Relaxed structures: P63/mmc Ti3SiC2(0001) on F-43m BAs(110)

10 cells of Ti3SiC2(0001) on 5 of BAs(110), with [14-50] along [1-11]; the film is strained by +4.3% and −4.9% in the plane and +0.2% along its normal. The learned potential PET-MAD placed the film on the substrate, for up to three pairs of terminations. DFT then relaxed up to 6 Å on each side of the interface, with the rest of the substrate held and the rest of the film rigid, and the same atoms of each slab alone.

The interface (70 As, 70 B, 40 C, 20 Si and 60 Ti atoms), relaxed in r2SCAN+rVV10:
260
Lattice="-6.7606 4.7805 0 -3.3803 -9.5609 0 0 0 53.76" pbc="T T F"
As -3.384 -8.444 6.913
As -6.764 -3.664 6.913
As -3.384 -3.664 6.913
As -6.764 1.116 6.913
As -3.384 1.116 6.913
B -5.073 -7.442 7.439
B -8.454 -2.662 7.439
B -5.073 -2.662 7.439
B -1.693 -2.662 7.439
B -5.073 2.119 7.439
B -6.762 -4.785 8.739
B -3.381 -4.785 8.739
B -6.762 -0.005 8.739
B -3.381 -0.005 8.739
B -0.001 -0.005 8.739
As -8.451 -5.95 8.754
As -5.071 -5.95 8.754
As -8.451 -1.169 8.754
As -5.071 -1.169 8.754
As -1.69 -1.169 8.754
As -3.378 -8.373 10.44
As -6.758 -3.592 10.44
As -3.378 -3.592 10.44
As -6.758 1.188 10.44
As -3.378 1.188 10.44
B -5.068 -7.178 10.457
B -8.448 -2.397 10.457
B -5.068 -2.397 10.457
B -1.688 -2.397 10.457
B -5.068 2.383 10.457
As -5.07 -5.976 12.132
B -6.761 -4.781 12.132
B -3.38 -4.781 12.132
As -8.451 -1.195 12.132
As -5.07 -1.195 12.132
As -1.69 -1.195 12.132
B -6.761 0 12.132
B -3.38 0 12.132
B 0 0 12.132
As -5.07 3.585 12.132
As -3.38 -8.366 13.822
B -5.07 -7.171 13.822
As -6.761 -3.585 13.822
As -3.38 -3.585 13.822
B -8.451 -2.39 13.822
B -5.07 -2.39 13.822
B -1.69 -2.39 13.822
As -6.761 1.195 13.822
As -3.38 1.195 13.822
B -5.07 2.39 13.822
As -5.07 -5.976 15.512
B -6.761 -4.781 15.512
B -3.38 -4.781 15.512
As -8.451 -1.195 15.512
As -5.07 -1.195 15.512
As -1.69 -1.195 15.512
B -6.761 0 15.512
B -3.38 0 15.512
B 0 0 15.512
As -5.07 3.585 15.512
As -3.38 -8.366 17.203
B -5.07 -7.171 17.203
As -6.761 -3.585 17.203
As -3.38 -3.585 17.203
B -8.451 -2.39 17.203
B -5.07 -2.39 17.203
B -1.69 -2.39 17.203
As -6.761 1.195 17.203
As -3.38 1.195 17.203
B -5.07 2.39 17.203
As -5.07 -5.976 18.893
B -6.761 -4.781 18.893
B -3.38 -4.781 18.893
As -8.451 -1.195 18.893
As -5.07 -1.195 18.893
As -1.69 -1.195 18.893
B -6.761 0 18.893
B -3.38 0 18.893
B 0 0 18.893
As -5.07 3.585 18.893
As -3.38 -8.366 20.583
B -5.07 -7.171 20.583
As -6.761 -3.585 20.583
As -3.38 -3.585 20.583
B -8.451 -2.39 20.583
B -5.07 -2.39 20.583
B -1.69 -2.39 20.583
As -6.761 1.195 20.583
As -3.38 1.195 20.583
B -5.07 2.39 20.583
As -5.07 -5.976 22.273
B -6.761 -4.781 22.273
B -3.38 -4.781 22.273
As -8.451 -1.195 22.273
As -5.07 -1.195 22.273
As -1.69 -1.195 22.273
B -6.761 0 22.273
B -3.38 0 22.273
B 0 0 22.273
As -5.07 3.585 22.273
As -3.38 -8.366 23.963
B -5.07 -7.171 23.963
As -6.761 -3.585 23.963
As -3.38 -3.585 23.963
B -8.451 -2.39 23.963
B -5.07 -2.39 23.963
B -1.69 -2.39 23.963
As -6.761 1.195 23.963
As -3.38 1.195 23.963
B -5.07 2.39 23.963
As -8.426 -5.954 25.622
As -5.064 -5.984 25.631
As -5.089 -1.191 25.646
As -1.697 -1.182 25.632
B -6.772 0.006 25.638
B -3.392 -0.018 25.641
B -10.12 -4.782 25.669
B -6.748 -4.76 25.678
B -3.391 -4.771 25.669
As -8.459 -1.197 25.669
B -5.051 -7.27 27.238
B -5.037 2.382 27.242
B -1.726 -2.373 27.291
As -3.378 1.16 27.332
As -6.762 1.273 27.271
As -3.34 -8.422 27.421
As -6.749 -3.585 27.438
As -3.43 -3.557 27.377
B -8.437 -2.38 27.377
B -5.099 -2.348 27.35
As -5.046 -6.113 28.849
As -1.739 -1.25 29.026
As -8.413 -1.002 29.02
B -6.744 0.285 28.984
As -5.008 3.427 28.994
B -3.519 -4.739 29.067
As -5.118 -1.117 29.053
B -3.347 0.147 29.139
B -10.048 -4.841 29.2
B -6.698 -4.782 29.161
Ti -4.489 -8.696 31.085
Ti -2.788 -3.936 31.118
Ti -5.892 -3.022 31.102
Ti -3.481 -1.049 31.123
Ti -6.561 -0.143 31.143
Ti -4.137 1.793 31.098
Ti -7.124 2.751 31.092
Ti -5.189 -5.735 31.21
Ti -8.234 -4.852 31.166
Ti -8.917 -2.053 31.242
C -4.075 -2.691 32.149
C -5.772 -7.431 32.168
C -3.365 -5.52 32.225
C -7.12 -1.754 32.214
C -1.659 -0.749 32.172
C -4.728 0.205 32.181
C -7.753 1.163 32.18
C -5.392 3.076 32.225
C -6.446 -4.56 32.295
C -9.511 -3.644 32.256
Ti -3.967 -7.132 33.52
Ti -6.996 -6.178 33.508
Ti -4.622 -4.245 33.53
Ti -7.668 -3.317 33.535
Ti -2.241 -2.353 33.494
Ti -5.295 -1.405 33.5
Ti -8.334 -0.435 33.526
Ti -2.926 0.51 33.498
Ti -5.964 1.463 33.493
Ti -6.666 4.327 33.503
C -4.518 -8.735 34.783
C -5.187 -5.863 34.791
C -8.237 -4.91 34.799
C -2.817 -3.948 34.778
C -5.86 -2.99 34.794
C -8.909 -2.037 34.796
C -3.494 -1.085 34.77
C -6.532 -0.127 34.78
C -4.17 1.778 34.784
C -7.217 2.734 34.783
Ti -5.759 -7.474 35.889
Ti -3.393 -5.562 35.889
Ti -6.435 -4.606 35.889
Ti -9.477 -3.65 35.889
Ti -4.069 -2.694 35.889
Ti -7.111 -1.737 35.889
Ti -1.703 -0.781 35.889
Ti -4.745 0.175 35.889
Ti -7.787 1.131 35.889
Ti -5.421 3.043 35.889
Si -3.989 -7.194 37.915
Si -7.031 -6.238 37.915
Si -4.665 -4.325 37.915
Si -7.707 -3.369 37.915
Si -2.299 -2.413 37.915
Si -5.341 -1.457 37.915
Si -8.383 -0.501 37.915
Si -2.975 0.455 37.915
Si -6.017 1.411 37.915
Si -6.693 4.279 37.915
Ti -5.757 -7.475 39.941
Ti -3.391 -5.563 39.941
Ti -6.433 -4.607 39.941
Ti -9.475 -3.651 39.941
Ti -4.067 -2.695 39.941
Ti -7.109 -1.739 39.941
Ti -1.7 -0.783 39.941
Ti -4.743 0.173 39.941
Ti -7.785 1.129 39.941
Ti -5.419 3.042 39.941
C -4.51 -8.737 41.05
C -5.186 -5.869 41.05
C -8.228 -4.913 41.05
C -2.82 -3.957 41.05
C -5.862 -3 41.05
C -8.904 -2.044 41.05
C -3.496 -1.088 41.05
C -6.538 -0.132 41.05
C -4.172 1.78 41.05
C -7.214 2.736 41.05
Ti -3.945 -7.135 42.34
Ti -6.987 -6.179 42.34
Ti -4.621 -4.266 42.34
Ti -7.663 -3.31 42.34
Ti -2.255 -2.354 42.34
Ti -5.297 -1.398 42.34
Ti -8.339 -0.442 42.34
Ti -2.931 0.514 42.34
Ti -5.973 1.47 42.34
Ti -6.649 4.338 42.34
C -5.746 -7.45 43.628
C -3.38 -5.538 43.628
C -6.422 -4.582 43.628
C -9.464 -3.626 43.628
C -4.056 -2.67 43.628
C -7.098 -1.714 43.628
C -1.69 -0.758 43.628
C -4.732 0.198 43.628
C -7.774 1.154 43.628
C -5.408 3.067 43.628
Ti -4.499 -8.709 44.741
Ti -5.175 -5.841 44.741
Ti -8.217 -4.885 44.741
Ti -2.808 -3.928 44.741
Ti -5.851 -2.972 44.741
Ti -8.893 -2.016 44.741
Ti -3.484 -1.06 44.741
Ti -6.527 -0.104 44.741
Ti -4.161 1.808 44.741
Ti -7.203 2.764 44.741
Si -3.91 -7.074 46.869
Si -6.952 -6.118 46.869
Si -4.586 -4.205 46.869
Si -7.628 -3.249 46.869
Si -2.22 -2.293 46.869
Si -5.262 -1.337 46.869
Si -8.305 -0.381 46.869
Si -2.896 0.575 46.869
Si -5.938 1.531 46.869
Si -6.614 4.399 46.869

The strained slab of P63/mmc Ti3SiC2(0001) alone (40 C, 20 Si and 60 Ti atoms), relaxed in r2SCAN+rVV10:
120
Lattice="-6.7606 4.7805 0 -3.3803 -9.5609 0 0 0 28.8" pbc="T T F"
Ti -4.502 -8.674 6.554
Ti -5.178 -5.806 6.554
Ti -8.22 -4.85 6.554
Ti -2.812 -3.893 6.554
Ti -5.854 -2.937 6.554
Ti -8.896 -1.981 6.554
Ti -3.488 -1.025 6.554
Ti -6.53 -0.069 6.554
Ti -4.164 1.843 6.554
Ti -7.206 2.799 6.554
C -5.756 -7.418 7.579
C -3.39 -5.506 7.579
C -6.432 -4.55 7.579
C -9.475 -3.594 7.579
C -4.066 -2.638 7.579
C -7.108 -1.682 7.579
C -1.7 -0.726 7.579
C -4.742 0.23 7.579
C -7.785 1.186 7.579
C -5.418 3.099 7.579
Ti -3.945 -7.102 8.92
Ti -6.988 -6.145 8.92
Ti -4.621 -4.233 8.92
Ti -7.664 -3.277 8.92
Ti -2.255 -2.321 8.92
Ti -5.298 -1.365 8.92
Ti -8.34 -0.409 8.92
Ti -2.931 0.547 8.92
Ti -5.973 1.503 8.92
Ti -6.65 4.372 8.92
C -4.513 -8.703 10.184
C -5.189 -5.835 10.184
C -8.231 -4.879 10.184
C -2.822 -3.923 10.184
C -5.865 -2.967 10.184
C -8.907 -2.01 10.184
C -3.499 -1.054 10.184
C -6.541 -0.098 10.184
C -4.175 1.814 10.184
C -7.217 2.77 10.184
Ti -5.763 -7.446 11.288
Ti -3.397 -5.534 11.288
Ti -6.439 -4.578 11.288
Ti -9.481 -3.622 11.288
Ti -4.073 -2.666 11.288
Ti -7.115 -1.71 11.288
Ti -1.707 -0.754 11.288
Ti -4.749 0.202 11.288
Ti -7.791 1.159 11.288
Ti -5.425 3.071 11.288
Si -3.993 -7.166 13.314
Si -7.035 -6.21 13.314
Si -4.669 -4.298 13.314
Si -7.711 -3.342 13.314
Si -2.302 -2.386 13.314
Si -5.345 -1.429 13.314
Si -8.387 -0.473 13.314
Si -2.978 0.483 13.314
Si -6.021 1.439 13.314
Si -6.697 4.307 13.314
Ti -5.761 -7.448 15.339
Ti -3.395 -5.536 15.339
Ti -6.437 -4.579 15.339
Ti -9.479 -3.623 15.339
Ti -4.071 -2.667 15.339
Ti -7.113 -1.711 15.339
Ti -1.704 -0.755 15.339
Ti -4.747 0.201 15.339
Ti -7.789 1.157 15.339
Ti -5.423 3.069 15.339
C -4.514 -8.709 16.448
C -5.19 -5.841 16.448
C -8.232 -4.885 16.448
C -2.824 -3.929 16.448
C -5.866 -2.973 16.448
C -8.908 -2.017 16.448
C -3.499 -1.061 16.448
C -6.542 -0.105 16.448
C -4.176 1.808 16.448
C -7.218 2.764 16.448
Ti -3.949 -7.107 17.739
Ti -6.991 -6.151 17.739
Ti -4.625 -4.239 17.739
Ti -7.667 -3.283 17.739
Ti -2.259 -2.327 17.739
Ti -5.301 -1.371 17.739
Ti -8.343 -0.415 17.739
Ti -2.935 0.542 17.739
Ti -5.977 1.498 17.739
Ti -6.653 4.366 17.739
C -5.75 -7.423 19.026
C -3.384 -5.511 19.026
C -6.426 -4.555 19.026
C -9.468 -3.598 19.026
C -4.06 -2.642 19.026
C -7.102 -1.686 19.026
C -1.693 -0.73 19.026
C -4.736 0.226 19.026
C -7.778 1.182 19.026
C -5.412 3.094 19.026
Ti -4.503 -8.681 20.14
Ti -5.179 -5.813 20.14
Ti -8.221 -4.857 20.14
Ti -2.812 -3.901 20.14
Ti -5.855 -2.945 20.14
Ti -8.897 -1.989 20.14
Ti -3.488 -1.033 20.14
Ti -6.531 -0.077 20.14
Ti -4.165 1.836 20.14
Ti -7.207 2.792 20.14
Si -3.914 -7.046 22.267
Si -6.956 -6.09 22.267
Si -4.59 -4.178 22.267
Si -7.632 -3.222 22.267
Si -2.224 -2.266 22.267
Si -5.266 -1.31 22.267
Si -8.309 -0.354 22.267
Si -2.9 0.603 22.267
Si -5.942 1.559 22.267
Si -6.618 4.427 22.267

The interface (70 As, 70 B, 40 C, 20 Si and 60 Ti atoms), relaxed in r2SCAN+rVV10:
260
Lattice="-6.7606 4.7805 0 -3.3803 -9.5609 0 0 0 53.76" pbc="T T F"
As -3.384 -8.444 7.008
As -6.764 -3.664 7.008
As -3.384 -3.664 7.008
As -6.764 1.116 7.008
As -3.384 1.116 7.008
B -5.073 -7.442 7.535
B -8.454 -2.662 7.535
B -5.073 -2.662 7.535
B -1.693 -2.662 7.535
B -5.073 2.119 7.535
As -8.451 -5.95 8.85
As -5.071 -5.95 8.85
B -6.762 -4.785 8.834
B -3.381 -4.785 8.834
As -8.451 -1.169 8.85
As -5.071 -1.169 8.85
As -1.69 -1.169 8.85
B -6.762 -0.005 8.834
B -3.381 -0.005 8.834
B -0.001 -0.005 8.834
As -3.378 -8.373 10.536
As -6.758 -3.592 10.536
As -3.378 -3.592 10.536
As -6.758 1.188 10.536
As -3.378 1.188 10.536
B -5.068 -7.178 10.553
B -8.448 -2.397 10.553
B -5.068 -2.397 10.553
B -1.688 -2.397 10.553
B -5.068 2.383 10.553
As -5.07 -5.976 12.228
B -6.761 -4.781 12.228
B -3.38 -4.781 12.228
As -8.451 -1.195 12.228
As -5.07 -1.195 12.228
As -1.69 -1.195 12.228
B -6.761 0 12.228
B -3.38 0 12.228
B 0 0 12.228
As -5.07 3.585 12.228
As -3.38 -8.366 13.918
B -5.07 -7.171 13.918
As -6.761 -3.585 13.918
As -3.38 -3.585 13.918
B -8.451 -2.39 13.918
B -5.07 -2.39 13.918
B -1.69 -2.39 13.918
As -6.761 1.195 13.918
As -3.38 1.195 13.918
B -5.07 2.39 13.918
As -5.07 -5.976 15.608
B -6.761 -4.781 15.608
B -3.38 -4.781 15.608
As -8.451 -1.195 15.608
As -5.07 -1.195 15.608
As -1.69 -1.195 15.608
B -6.761 0 15.608
B -3.38 0 15.608
B 0 0 15.608
As -5.07 3.585 15.608
As -3.38 -8.366 17.298
B -5.07 -7.171 17.298
As -6.761 -3.585 17.298
As -3.38 -3.585 17.298
B -8.451 -2.39 17.298
B -5.07 -2.39 17.298
B -1.69 -2.39 17.298
As -6.761 1.195 17.298
As -3.38 1.195 17.298
B -5.07 2.39 17.298
As -5.07 -5.976 18.988
B -6.761 -4.781 18.988
B -3.38 -4.781 18.988
As -8.451 -1.195 18.988
As -5.07 -1.195 18.988
As -1.69 -1.195 18.988
B -6.761 0 18.988
B -3.38 0 18.988
B 0 0 18.988
As -5.07 3.585 18.988
As -3.38 -8.366 20.679
B -5.07 -7.171 20.679
As -6.761 -3.585 20.679
As -3.38 -3.585 20.679
B -8.451 -2.39 20.679
B -5.07 -2.39 20.679
B -1.69 -2.39 20.679
As -6.761 1.195 20.679
As -3.38 1.195 20.679
B -5.07 2.39 20.679
As -5.07 -5.976 22.369
B -6.761 -4.781 22.369
B -3.38 -4.781 22.369
As -8.451 -1.195 22.369
As -5.07 -1.195 22.369
As -1.69 -1.195 22.369
B -6.761 0 22.369
B -3.38 0 22.369
B 0 0 22.369
As -5.07 3.585 22.369
As -3.38 -8.366 24.059
B -5.07 -7.171 24.059
As -6.761 -3.585 24.059
As -3.38 -3.585 24.059
B -8.451 -2.39 24.059
B -5.07 -2.39 24.059
B -1.69 -2.39 24.059
As -6.761 1.195 24.059
As -3.38 1.195 24.059
B -5.07 2.39 24.059
As -5.073 -5.963 25.721
B -6.754 -4.79 25.734
As -8.441 -1.184 25.719
As -5.057 -1.186 25.747
B -0.022 -0.017 25.734
As -5.084 3.584 25.748
B -3.371 -4.779 25.75
As -1.698 -1.21 25.756
B -6.751 0.016 25.781
B -3.383 0.009 25.764
B -8.452 -2.478 27.302
As -3.423 -8.34 27.371
B -5.098 -7.161 27.38
As -6.723 -3.572 27.392
B -5.022 -2.404 27.41
As -3.35 -3.613 27.468
B -1.695 -2.39 27.473
As -6.763 1.18 27.537
As -3.401 1.233 27.456
B -5.085 2.42 27.468
As -5.088 -5.949 29.029
As -8.461 -5.759 29.038
As -8.462 -1.377 28.952
B -3.44 -9.417 29.086
B -3.318 -4.901 29.108
B -6.686 -4.647 29.132
As -5.007 -1.226 29.096
As -1.699 -1.095 29.107
B -6.817 -0.184 29.168
B -3.462 0.139 29.212
Si -3.565 -8.76 31.024
Si -6.412 -3.839 31.037
Si -3.925 1.14 31.034
Si -3.103 -4.425 31.072
Si -8.506 -2.366 31.13
Si -4.349 -2.357 31.127
Si -7.278 0.298 31.065
Si -5.332 -6.814 31.205
Si -1.008 -2.121 31.161
Si -5.387 3.065 31.207
Ti -4.839 -4.7 33.078
Ti -6.09 1.101 33.142
Ti -4.039 -7.559 33.2
Ti -7.109 -6.63 33.152
Ti -7.866 -3.754 33.167
Ti -2.453 -2.777 33.157
Ti -5.55 -1.811 33.214
Ti -8.549 -0.819 33.151
Ti -3.099 0.052 33.197
Ti -6.823 3.912 33.186
C -4.277 -3.071 34.239
C -4.892 -0.203 34.242
C -3.555 -5.925 34.259
C -6.597 -5.007 34.256
C -9.623 -4.046 34.306
C -7.304 -2.131 34.265
C -1.856 -1.187 34.284
C -7.935 0.771 34.254
C -2.506 1.666 34.257
C -5.551 2.661 34.298
Ti -5.338 -6.258 35.547
Ti -2.996 -4.339 35.549
Ti -6.72 -0.517 35.548
Ti -8.386 -5.312 35.556
Ti -6.038 -3.399 35.555
Ti -9.067 -2.427 35.561
Ti -3.671 -1.49 35.562
Ti -1.296 0.424 35.561
Ti -4.331 1.39 35.557
Ti -7.373 2.338 35.553
C -4.113 -7.531 36.836
C -7.155 -6.574 36.836
C -4.789 -4.662 36.836
C -7.831 -3.706 36.836
C -2.423 -2.75 36.836
C -5.465 -1.794 36.836
C -8.508 -0.838 36.836
C -3.099 0.118 36.836
C -6.141 1.074 36.836
C -6.817 3.943 36.836
Ti -3.542 -5.924 37.943
Ti -6.584 -4.968 37.943
Ti -9.626 -4.012 37.943
Ti -4.218 -3.056 37.943
Ti -7.26 -2.1 37.943
Ti -1.852 -1.144 37.943
Ti -4.894 -0.188 37.943
Ti -7.936 0.768 37.943
Ti -2.528 1.725 37.943
Ti -5.57 2.681 37.943
Si -5.311 -6.203 39.97
Si -8.354 -5.246 39.97
Si -2.945 -4.29 39.97
Si -5.987 -3.334 39.97
Si -9.03 -2.378 39.97
Si -3.621 -1.422 39.97
Si -6.663 -0.466 39.97
Si -1.255 0.49 39.97
Si -4.297 1.446 39.97
Si -7.34 2.402 39.97
Ti -3.544 -5.922 41.996
Ti -6.586 -4.966 41.996
Ti -9.629 -4.01 41.996
Ti -4.22 -3.053 41.996
Ti -7.262 -2.097 41.996
Ti -1.854 -1.141 41.996
Ti -4.896 -0.185 41.996
Ti -7.938 0.771 41.996
Ti -2.53 1.727 41.996
Ti -5.572 2.683 41.996
C -4.114 -7.53 43.098
C -7.156 -6.574 43.098
C -4.79 -4.662 43.098
C -7.832 -3.706 43.098
C -2.424 -2.75 43.098
C -5.466 -1.794 43.098
C -8.508 -0.838 43.098
C -3.1 0.118 43.098
C -6.142 1.074 43.098
C -6.818 3.943 43.098
Ti -5.357 -6.264 44.378
Ti -8.399 -5.308 44.378
Ti -2.99 -4.351 44.378
Ti -6.033 -3.395 44.378
Ti -9.075 -2.439 44.378
Ti -3.667 -1.483 44.378
Ti -6.709 -0.527 44.378
Ti -1.3 0.429 44.378
Ti -4.343 1.385 44.378
Ti -7.385 2.341 44.378
C -3.558 -5.955 45.702
C -6.601 -4.999 45.702
C -9.643 -4.043 45.702
C -4.234 -3.087 45.702
C -7.277 -2.131 45.702
C -1.868 -1.175 45.702
C -4.91 -0.219 45.702
C -7.953 0.737 45.702
C -2.544 1.694 45.702
C -5.587 2.65 45.702
Ti -4.138 -7.571 46.751
Ti -7.181 -6.615 46.751
Ti -4.814 -4.703 46.751
Ti -7.857 -3.746 46.751
Ti -2.448 -2.79 46.751
Ti -5.491 -1.834 46.751
Ti -8.533 -0.878 46.751
Ti -3.124 0.078 46.751
Ti -6.167 1.034 46.751
Ti -6.843 3.902 46.751

The strained slab of P63/mmc Ti3SiC2(0001) alone (40 C, 20 Si and 60 Ti atoms), relaxed in r2SCAN+rVV10:
120
Lattice="-6.7606 4.7805 0 -3.3803 -9.5609 0 0 0 30.24" pbc="T T F"
Si -3.691 -5.95 7.19
Si -8.662 -2.652 7.271
Si -7.889 1.076 7.306
Si -3.529 -3.626 7.421
Si -6.25 -2.942 7.4
Si -4.421 1.269 7.395
Si -6.261 2.719 7.355
Si -6.162 -0.513 7.516
Si -5.732 -6.878 7.608
Si -9.947 -4.511 7.58
Ti -4.807 -4.677 9.543
Ti -8.514 -0.816 9.51
Ti -4.064 -7.541 9.579
Ti -7.208 -6.599 9.619
Ti -7.832 -3.701 9.604
Ti -2.436 -2.771 9.637
Ti -3.112 0.171 9.585
Ti -6.133 1.086 9.628
Ti -5.456 -1.786 9.668
Ti -6.803 3.928 9.739
C -3.534 -5.914 10.665
C -6.59 -4.963 10.667
C -4.221 -3.077 10.703
C -7.259 -2.086 10.674
C -1.871 -1.125 10.661
C -4.871 -0.174 10.713
C -7.951 0.768 10.702
C -2.534 1.728 10.7
C -9.617 -4.002 10.753
C -5.566 2.675 10.767
Ti -5.336 -6.231 11.979
Ti -8.38 -5.276 12.013
Ti -2.98 -4.332 11.985
Ti -6.018 -3.374 11.993
Ti -9.064 -2.394 11.977
Ti -3.653 -1.453 11.995
Ti -6.71 -0.496 12
Ti -1.296 0.476 12
Ti -4.328 1.413 12.008
Ti -7.386 2.36 12.019
C -4.106 -7.503 13.275
C -7.149 -6.547 13.275
C -4.782 -4.635 13.275
C -7.825 -3.679 13.275
C -2.416 -2.723 13.275
C -5.458 -1.767 13.275
C -8.501 -0.811 13.275
C -3.092 0.145 13.275
C -6.134 1.101 13.275
C -6.81 3.97 13.275
Ti -3.535 -5.897 14.383
Ti -6.577 -4.941 14.383
Ti -9.62 -3.985 14.383
Ti -4.211 -3.029 14.383
Ti -7.253 -2.073 14.383
Ti -1.845 -1.117 14.383
Ti -4.887 -0.16 14.383
Ti -7.929 0.796 14.383
Ti -2.521 1.752 14.383
Ti -5.563 2.708 14.383
Si -5.305 -6.175 16.409
Si -8.347 -5.219 16.409
Si -2.938 -4.263 16.409
Si -5.981 -3.307 16.409
Si -9.023 -2.351 16.409
Si -3.615 -1.395 16.409
Si -6.657 -0.439 16.409
Si -1.248 0.517 16.409
Si -4.29 1.473 16.409
Si -7.333 2.429 16.409
Ti -3.537 -5.895 18.435
Ti -6.58 -4.939 18.435
Ti -9.622 -3.982 18.435
Ti -4.213 -3.026 18.435
Ti -7.256 -2.07 18.435
Ti -1.847 -1.114 18.435
Ti -4.889 -0.158 18.435
Ti -7.932 0.798 18.435
Ti -2.523 1.754 18.435
Ti -5.565 2.71 18.435
C -4.107 -7.503 19.538
C -7.149 -6.547 19.538
C -4.783 -4.635 19.538
C -7.825 -3.679 19.538
C -2.417 -2.723 19.538
C -5.459 -1.767 19.538
C -8.502 -0.811 19.538
C -3.093 0.145 19.538
C -6.135 1.102 19.538
C -6.811 3.97 19.538
Ti -5.35 -6.237 20.817
Ti -8.392 -5.281 20.817
Ti -2.984 -4.324 20.817
Ti -6.026 -3.368 20.817
Ti -9.068 -2.412 20.817
Ti -3.66 -1.456 20.817
Ti -6.702 -0.5 20.817
Ti -1.294 0.456 20.817
Ti -4.336 1.412 20.817
Ti -7.378 2.368 20.817
C -3.552 -5.928 22.142
C -6.594 -4.972 22.142
C -9.636 -4.016 22.142
C -4.228 -3.06 22.142
C -7.27 -2.104 22.142
C -1.861 -1.148 22.142
C -4.904 -0.192 22.142
C -7.946 0.765 22.142
C -2.538 1.721 22.142
C -5.58 2.677 22.142
Ti -4.132 -7.544 23.191
Ti -7.174 -6.588 23.191
Ti -4.808 -4.675 23.191
Ti -7.85 -3.719 23.191
Ti -2.442 -2.763 23.191
Ti -5.484 -1.807 23.191
Ti -8.526 -0.851 23.191
Ti -3.118 0.105 23.191
Ti -6.16 1.061 23.191
Ti -6.836 3.929 23.191
